Relaxed structures: In0.5Ga0.5As/GaAs0.375Sb0.625 on InP(001)

Each layer is strained to the substrate's lattice, and an alloy is one quasirandom cell.

A superlattice of the two layers (As35Ga36In12Sb13), relaxed in r2SCAN:
96
Lattice="8.3226 0 0 0 8.3226 0 0 0 35.4971" pbc="T T T"
Ga 0.006 4.108 0.612
Ga 4.149 4.167 0.556
Ga 4.153 8.311 0.584
In 0.003 0.058 0.689
As 2.093 4.143 1.941
As 6.222 4.221 1.968
As 2.216 0.014 2.077
As 6.105 8.241 2.102
Ga 6.193 6.19 3.494
In 2.147 2.125 3.6
In 6.18 2.113 3.566
In 2.115 6.196 3.562
As 8.194 6.235 4.935
As 8.316 2.073 5.072
As 4.279 6.128 5.066
As 4.174 2.188 5.238
Ga 4.209 4.21 6.616
In 8.283 4.198 6.587
In 4.201 8.272 6.612
In 8.273 8.273 6.593
As 2.184 4.27 8.017
As 6.144 4.168 8.133
As 2.073 8.209 8.133
As 6.241 0.002 8.249
In 2.117 2.114 9.546
Ga 2.121 6.2 9.538
Ga 6.212 6.21 9.543
Ga 6.204 2.121 9.557
As 8.319 6.132 10.845
As 8.211 2.195 10.96
As 4.176 6.236 10.97
As 4.274 2.08 11.079
Ga 4.208 4.195 12.4
Ga 8.274 4.208 12.37
Ga 4.217 8.282 12.404
In 8.275 8.284 12.352
As 2.071 4.172 13.661
As 2.169 8.317 13.737
As 6.249 4.276 13.848
As 6.164 8.207 13.926
In 2.08 2.105 15.255
In 2.1 6.222 15.283
In 6.242 2.1 15.353
Ga 6.226 6.222 15.4
As 8.282 6.24 16.819
As 0.046 2.082 16.897
As 4.116 2.099 16.878
As 4.207 6.227 16.852
Ga 4.085 0.014 18.208
Ga 0.087 4.18 18.235
Ga 4.086 4.157 18.236
Ga 0.087 8.304 18.229
Sb 6.233 0.013 19.711
Sb 6.239 4.149 19.722
As 2.093 4.17 19.691
As 2.097 8.314 19.679
Ga 2.086 2.08 21.106
Ga 2.142 6.244 21.08
Ga 6.147 6.245 21.24
Ga 6.243 2.079 21.292
As 0.036 2.08 22.591
As 4.127 2.08 22.584
As 4.113 6.243 22.596
Sb 0.02 6.245 22.657
Ga 4.139 0.006 23.974
Ga 4.139 4.156 23.974
Ga 0.013 0.129 24.089
Ga 0.012 4.035 24.089
Sb 2.112 0.043 25.615
Sb 6.205 0.041 25.615
Sb 2.113 4.12 25.619
Sb 6.204 4.122 25.617
Ga 2.078 6.245 27.115
Ga 2.186 2.078 27.238
Ga 6.247 6.245 27.164
Ga 6.127 2.079 27.277
Sb 0.027 2.081 28.736
As 4.124 2.073 28.724
Sb 0.038 6.244 28.736
Sb 4.129 6.25 28.713
Ga 4.076 0.108 30.211
Ga 4.072 4.053 30.177
Ga 0.112 0.006 30.326
Ga 0.111 4.158 30.324
As 2.133 0.042 31.746
Sb 6.216 0.042 31.742
As 2.149 4.124 31.721
Sb 6.196 4.125 31.711
Ga 2.211 6.234 33.067
Ga 2.113 2.096 33.212
Ga 6.088 6.233 33.22
Ga 6.235 2.098 33.347
Sb 0.024 6.176 34.53
As 0.027 2.158 34.627
As 4.154 2.074 34.693
As 4.113 6.245 34.66
